Relaxed structures: I-4 Ni3P(110) on Fm-3m Al(100)

3 cells of Ni3P(110) on 10 of Al(100), with [1-1-3] along [01-2]; the film is strained by +0.6% and −2.9% in the plane and +1.6% along its normal. The learned potential PET-MAD placed the film on the substrate, for up to three pairs of terminations. DFT then relaxed up to 6 Å on each side of the interface, with the rest of the substrate held and the rest of the film rigid, and the same atoms of each slab alone.

The strained slab of I-4 Ni3P(110) alone (72 Ni and 24 P atoms), relaxed in r2SCAN+rVV10:
96
Lattice="2.8127 8.4381 0 -8.4381 2.8127 0 0 0 24" pbc="T T F"
Ni -0.214 1.921 6.515
Ni -6.043 4.984 6.525
Ni -2.09 5.672 6.515
Ni 0.52 5.922 6.525
Ni -3.965 9.422 6.515
Ni -1.355 9.672 6.525
P -7.11 3.151 6.663
P -0.547 4.088 6.662
P -2.422 7.838 6.662
Ni -2.524 3.176 6.816
Ni -4.399 6.926 6.816
Ni 2.164 7.864 6.816
P -2.112 1.029 7.097
P -3.987 4.779 7.097
P -5.863 8.53 7.097
Ni -5.135 2.998 7.632
Ni -7.01 6.748 7.632
Ni -0.447 7.686 7.632
Ni -0.901 2.843 8.625
Ni -7.276 4.365 8.642
Ni -0.713 5.303 8.642
Ni -2.776 6.593 8.625
Ni -2.588 9.053 8.642
Ni -4.651 10.343 8.625
Ni -3.275 1.685 8.961
Ni -5.15 5.436 8.961
Ni 1.413 6.373 8.961
Ni -3.067 4.133 9.093
Ni -4.942 7.883 9.093
Ni 1.621 8.821 9.093
Ni -5.422 2.887 10.006
Ni 1.141 3.825 10.006
Ni -0.734 7.575 10.006
P -7.611 3.102 10.364
P -1.048 4.04 10.363
P -2.923 7.79 10.363
P -4.369 4.573 10.86
P -6.244 8.323 10.86
P 0.319 9.261 10.86
Ni -0.504 1.958 10.972
Ni -2.379 5.708 10.972
Ni -4.254 9.458 10.972
Ni -2.893 2.96 11.309
Ni -6.492 4.767 11.336
Ni 0.071 5.705 11.336
Ni -4.768 6.71 11.309
Ni 1.795 7.648 11.31
Ni -1.804 9.455 11.336
Ni -7.62 2.933 12.646
Ni -1.057 3.871 12.646
Ni -2.932 7.621 12.646
Ni -5.016 3.178 12.694
Ni -6.891 6.928 12.694
Ni -0.328 7.866 12.694
Ni -1.667 1.382 13.012
Ni -3.542 5.132 13.012
Ni -5.417 8.882 13.012
P 0.433 2.281 13.095
P -1.442 6.031 13.095
P -3.317 9.781 13.095
P -2.998 3.073 13.624
P -4.873 6.823 13.624
P 1.69 7.761 13.624
Ni -6.028 4.941 13.969
Ni 0.535 5.878 13.969
Ni -1.34 9.629 13.969
Ni 0.007 0.974 14.862
Ni -1.868 4.724 14.862
Ni -3.743 8.475 14.862
Ni -6.361 2.478 14.999
Ni 0.202 3.416 14.999
Ni -1.674 7.166 14.999
Ni -4.234 3.53 15.32
Ni -6.109 7.281 15.32
Ni 0.454 8.218 15.32
Ni -2.129 2.215 15.351
Ni -4.004 5.965 15.351
Ni -5.879 9.716 15.351
Ni -6.284 4.76 16.335
Ni 0.279 5.698 16.335
Ni -1.596 9.448 16.335
P 0.028 2.102 16.844
P -1.847 5.852 16.844
P -3.722 9.602 16.844
Ni -7.984 2.792 17.173
Ni -1.421 3.73 17.173
Ni -3.297 7.48 17.173
P -3.343 2.682 17.283
P -5.218 6.433 17.283
P 1.345 7.37 17.283
Ni -5.451 2.917 17.443
Ni 1.112 3.855 17.443
Ni -0.763 7.605 17.443
Ni -1.816 1.104 17.461
Ni -3.691 4.854 17.461
Ni -5.566 8.605 17.461
